Relaxed crystal structures

FeCo3Ga4 (Im-3m), relaxed in PBEsol:
{"group": "Im-3m", "cell": {"a": 5.68}, "sites": [["Fe", "2a", 0, 0, 0], ["Co", "6b", 0, 0.5, 0.5], ["Ga", "8c", 0.25, 0.25, 0.25]]}

Co3RuGa4 (Im-3m), relaxed in PBEsol:
{"group": "Im-3m", "cell": {"a": 5.77}, "sites": [["Ru", "2a", 0, 0, 0], ["Co", "6b", 0, 0.5, 0.5], ["Ga", "8c", 0.25, 0.25, 0.25]]}

FeRh3Ga4 (Im-3m), relaxed in PBEsol:
{"group": "Im-3m", "cell": {"a": 5.921}, "sites": [["Fe", "2a", 0, 0, 0], ["Rh", "6b", 0, 0.5, 0.5], ["Ga", "8c", 0.25, 0.25, 0.25]]}

Co3IrGa4 (Im-3m), relaxed in PBEsol:
{"group": "Im-3m", "cell": {"a": 5.798}, "sites": [["Ir", "2a", 0, 0, 0], ["Co", "6b", 0, 0.5, 0.5], ["Ga", "8c", 0.25, 0.25, 0.25]]}

Co3RuGa4 (I4/mmm), relaxed in PBEsol:
{"group": "I4/mmm", "cell": {"a": 4.075, "c": 11.541}, "sites": [["Ru", "2a", 0, 0, 0], ["Co", "2b", 0, 0, 0.5], ["Co", "4e", 0, 0, 0.2502], ["Ga", "8g", 0, 0.5, 0.1282]]}
